Relaxed structures: Pm-3m MgAu(110) on I4/mcm CuAl2(101)

9 cells of MgAu(110) on 6 of CuAl2(101), with [001] along [1-1-1]; the film is strained by +3.0% and −0.6% in the plane and −0.3% along its normal. The learned potential PET-MAD placed the film on the substrate, for up to three pairs of terminations. DFT then relaxed up to 6 Å on each side of the interface, with the rest of the substrate held and the rest of the film rigid, and the same atoms of each slab alone.

The interface (84 Al, 45 Au, 42 Cu and 45 Mg atoms), relaxed in r2SCAN+rVV10:
216
Lattice="9.7322 0 0 3.5381 14.163 0 0 0 36" pbc="T T F"
Al 2.138 3.752 6.55
Al 7.004 3.752 6.55
Al 3.317 8.473 6.55
Al 8.183 8.473 6.55
Al 4.497 13.194 6.55
Al 9.363 13.194 6.55
Cu 1.773 1.366 6.746
Cu 6.639 1.366 6.746
Cu 2.953 6.087 6.746
Cu 7.819 6.087 6.746
Cu 4.132 10.808 6.746
Cu 8.998 10.808 6.746
Al 4.228 1.976 7.122
Al 9.094 1.976 7.122
Al 5.408 6.697 7.122
Al 10.274 6.697 7.122
Al 6.587 11.418 7.122
Al 11.453 11.418 7.122
Al 4.153 4.458 8.311
Al 9.018 4.458 8.311
Al 5.332 9.18 8.311
Al 10.198 9.18 8.311
Al 6.511 13.9 8.311
Al 11.377 13.9 8.311
Cu 0.515 0.364 8.667
Cu 5.381 0.364 8.667
Cu 1.694 5.085 8.667
Cu 6.561 5.085 8.667
Cu 2.874 9.806 8.667
Cu 7.74 9.806 8.667
Al 1.701 2.562 9.025
Al 6.567 2.562 9.025
Al 2.881 7.283 9.025
Al 7.747 7.283 9.025
Al 4.06 12.004 9.025
Al 8.926 12.004 9.025
Al 4.077 1.953 10.177
Al 8.944 1.953 10.177
Al 5.257 6.674 10.177
Al 10.123 6.674 10.177
Al 6.436 11.395 10.177
Al 11.302 11.395 10.177
Cu 5.334 4.157 10.54
Cu 10.2 4.157 10.54
Cu 6.513 8.878 10.54
Cu 11.379 8.878 10.54
Cu 7.693 13.599 10.54
Cu 12.559 13.599 10.54
Al 1.725 0.112 10.865
Al 6.591 0.112 10.865
Al 2.905 4.833 10.865
Al 7.771 4.833 10.865
Al 4.084 9.554 10.865
Al 8.95 9.554 10.865
Al 1.695 2.533 12.05
Al 6.561 2.533 12.05
Al 2.874 7.254 12.05
Al 7.74 7.254 12.05
Al 4.054 11.975 12.05
Al 8.92 11.975 12.05
Cu 4.128 3.224 12.39
Cu 8.994 3.224 12.39
Cu 5.307 7.945 12.39
Cu 10.173 7.945 12.39
Cu 6.487 12.666 12.39
Cu 11.353 12.666 12.39
Al 4.208 0.696 12.73
Al 9.074 0.696 12.73
Al 5.388 5.417 12.73
Al 10.254 5.417 12.73
Al 6.567 10.138 12.73
Al 11.433 10.138 12.73
Al 1.688 0.102 13.916
Al 6.563 0.111 13.886
Al 2.884 4.825 13.884
Al 7.728 4.831 13.901
Al 8.93 9.541 13.899
Al 4.047 9.56 13.897
Cu 2.928 2.293 14.239
Cu 7.806 2.313 14.246
Cu 4.121 7.041 14.236
Cu 8.98 7.016 14.239
Cu 5.3 11.751 14.249
Cu 10.171 11.757 14.235
Al 5.352 2.984 14.598
Al 10.239 3.004 14.592
Al 6.551 7.72 14.601
Al 11.412 7.719 14.599
Al 7.734 12.432 14.589
Al 12.593 12.446 14.611
Al 10.265 5.426 15.746
Al 6.583 10.139 15.746
Al 4.185 0.655 15.764
Al 9.056 0.707 15.8
Al 5.361 5.417 15.753
Al 11.426 10.12 15.755
Cu 1.747 1.362 16.125
Cu 6.573 1.357 16.076
Cu 2.931 6.06 16.077
Cu 7.784 6.105 16.115
Cu 4.089 10.836 16.102
Cu 9.004 10.778 16.086
Al 3.094 3.566 16.438
Al 4.179 8.325 16.434
Al 10.296 13.031 16.439
Al 7.794 3.591 16.453
Al 9.12 8.252 16.491
Al 5.335 13.023 16.526
Al 10.187 2.983 17.508
Al 7.72 12.331 17.533
Al 11.455 7.595 17.636
Al 6.533 7.708 17.61
Al 5.409 2.915 17.701
Al 12.614 12.422 17.711
Cu 5.378 0.266 18.007
Cu 1.775 5.011 18.017
Cu 6.495 5.17 17.992
Cu 2.86 9.809 17.982
Cu 7.836 9.808 18.016
Cu 0.509 0.512 18.093
Al 7.755 1.27 18.19
Al 3.125 1.357 18.188
Al 9.057 5.58 18.164
Al 4.142 6.147 18.211
Al 5.382 10.476 18.154
Al 10.3 10.858 18.2
Mg 3.774 3.853 20.145
Au 5.518 1.684 20.181
Mg 7.188 3.879 20.209
Au 2.341 6.379 20.179
Au 5.676 6.371 20.24
Mg 10.387 8.617 20.206
Mg 3.979 8.671 20.184
Au 8.783 11.01 20.242
Au 12.106 11.109 20.202
Mg 10.487 13.355 20.163
Mg 10.404 3.971 20.33
Mg 7.229 8.652 20.339
Mg 4.09 13.263 20.322
Mg 7.315 13.422 20.256
Au 2.034 1.474 20.393
Au 8.846 1.587 20.385
Au 8.735 6.254 20.535
Au 5.704 11.018 20.545
Au 5.451 3.847 22.409
Au 2.339 8.566 22.438
Mg 3.853 1.489 22.53
Mg 7.052 1.518 22.546
Au 2.304 3.819 22.528
Mg 3.929 6.222 22.509
Au 5.534 8.602 22.526
Mg 10.493 10.92 22.522
Au 8.95 13.288 22.489
Au 12.088 13.294 22.481
Au 8.722 3.864 22.552
Mg 10.492 6.204 22.596
Au 8.871 8.508 22.551
Mg 3.941 10.952 22.602
Au 5.722 13.272 22.555
Mg 0.569 1.479 22.696
Mg 7.087 6.209 22.659
Mg 7.333 10.924 22.665
Au 2.198 1.555 24.866
Au 5.442 1.555 24.866
Au 8.686 1.555 24.866
Mg 3.869 3.916 24.866
Mg 7.113 3.916 24.866
Mg 10.357 3.916 24.866
Au 2.296 6.276 24.866
Au 5.54 6.276 24.866
Au 8.784 6.276 24.866
Mg 3.967 8.637 24.866
Mg 7.211 8.637 24.866
Mg 10.456 8.637 24.866
Au 5.638 10.997 24.866
Au 8.883 10.997 24.866
Au 12.127 10.997 24.866
Mg 4.065 13.358 24.866
Mg 7.309 13.358 24.866
Mg 10.553 13.358 24.866
Au 2.243 3.913 27.149
Au 5.487 3.913 27.149
Au 8.732 3.913 27.149
Au 2.341 8.634 27.149
Au 5.585 8.634 27.149
Au 8.829 8.634 27.149
Au 5.684 13.356 27.149
Au 8.928 13.356 27.149
Au 12.172 13.356 27.149
Mg 0.575 1.556 27.153
Mg 3.819 1.556 27.153
Mg 7.063 1.556 27.153
Mg 3.917 6.277 27.153
Mg 7.161 6.277 27.153
Mg 10.405 6.277 27.153
Mg 4.015 10.998 27.153
Mg 7.259 10.998 27.153
Mg 10.504 10.998 27.153
Au 2.198 1.552 29.349
Au 5.442 1.552 29.349
Au 8.686 1.552 29.349
Au 2.296 6.273 29.349
Au 5.54 6.273 29.349
Au 8.784 6.273 29.349
Au 5.638 10.994 29.349
Au 8.882 10.994 29.349
Au 12.127 10.994 29.349
Mg 3.868 3.916 29.47
Mg 7.113 3.916 29.47
Mg 10.357 3.916 29.47
Mg 3.967 8.637 29.47
Mg 7.21 8.637 29.47
Mg 10.455 8.637 29.47
Mg 4.064 13.358 29.47
Mg 7.309 13.358 29.47
Mg 10.553 13.358 29.47

The strained slab of Pm-3m MgAu(110) alone (45 Au and 45 Mg atoms), relaxed in r2SCAN+rVV10:
90
Lattice="9.7322 0 0 3.5381 14.163 0 0 0 22.4" pbc="T T F"
Mg 3.868 4.006 6.595
Mg 7.112 4.006 6.595
Mg 10.356 4.006 6.595
Mg 3.966 8.727 6.595
Mg 7.21 8.727 6.595
Mg 10.454 8.727 6.595
Mg 4.064 13.448 6.595
Mg 7.308 13.448 6.595
Mg 10.552 13.448 6.595
Au 2.197 1.643 6.717
Au 5.442 1.643 6.717
Au 8.686 1.643 6.717
Au 2.296 6.364 6.717
Au 5.54 6.364 6.717
Au 8.784 6.364 6.717
Au 5.638 11.085 6.717
Au 8.882 11.085 6.717
Au 12.126 11.085 6.717
Mg 0.574 1.645 8.913
Mg 3.818 1.645 8.913
Mg 7.062 1.645 8.913
Au 2.245 4.004 8.915
Au 5.489 4.004 8.915
Au 8.733 4.004 8.915
Mg 3.916 6.366 8.913
Mg 7.16 6.366 8.913
Mg 10.404 6.366 8.913
Au 2.343 8.725 8.915
Au 5.587 8.725 8.915
Au 8.831 8.725 8.915
Mg 4.014 11.087 8.913
Mg 7.258 11.087 8.913
Mg 10.502 11.087 8.913
Au 5.685 13.446 8.915
Au 8.929 13.446 8.915
Au 12.173 13.446 8.915
Au 2.198 1.643 11.201
Au 5.442 1.643 11.201
Au 8.686 1.643 11.201
Mg 3.869 4.003 11.201
Mg 7.113 4.003 11.201
Mg 10.357 4.003 11.201
Au 2.296 6.364 11.201
Au 5.54 6.364 11.201
Au 8.784 6.364 11.201
Mg 3.967 8.724 11.201
Mg 7.211 8.724 11.201
Mg 10.455 8.724 11.201
Au 5.638 11.085 11.201
Au 8.882 11.085 11.201
Au 12.126 11.085 11.201
Mg 4.065 13.445 11.201
Mg 7.309 13.445 11.201
Mg 10.553 13.445 11.201
Mg 0.575 1.644 13.488
Mg 3.819 1.644 13.488
Mg 7.063 1.644 13.488
Au 2.243 4.001 13.484
Au 5.487 4.001 13.484
Au 8.731 4.001 13.484
Mg 3.917 6.365 13.488
Mg 7.161 6.365 13.488
Mg 10.405 6.365 13.488
Au 2.341 8.722 13.484
Au 5.585 8.722 13.484
Au 8.829 8.722 13.484
Mg 4.015 11.086 13.488
Mg 7.259 11.086 13.488
Mg 10.503 11.086 13.488
Au 5.683 13.443 13.484
Au 8.927 13.443 13.484
Au 12.171 13.443 13.484
Au 2.198 1.64 15.684
Au 5.442 1.64 15.684
Au 8.686 1.64 15.684
Au 2.296 6.361 15.684
Au 5.54 6.361 15.684
Au 8.784 6.361 15.684
Au 5.638 11.082 15.684
Au 8.882 11.082 15.684
Au 12.126 11.082 15.684
Mg 3.868 4.003 15.805
Mg 7.112 4.003 15.805
Mg 10.356 4.003 15.805
Mg 3.966 8.724 15.805
Mg 7.21 8.724 15.805
Mg 10.454 8.724 15.805
Mg 4.064 13.445 15.805
Mg 7.308 13.445 15.805
Mg 10.552 13.445 15.805
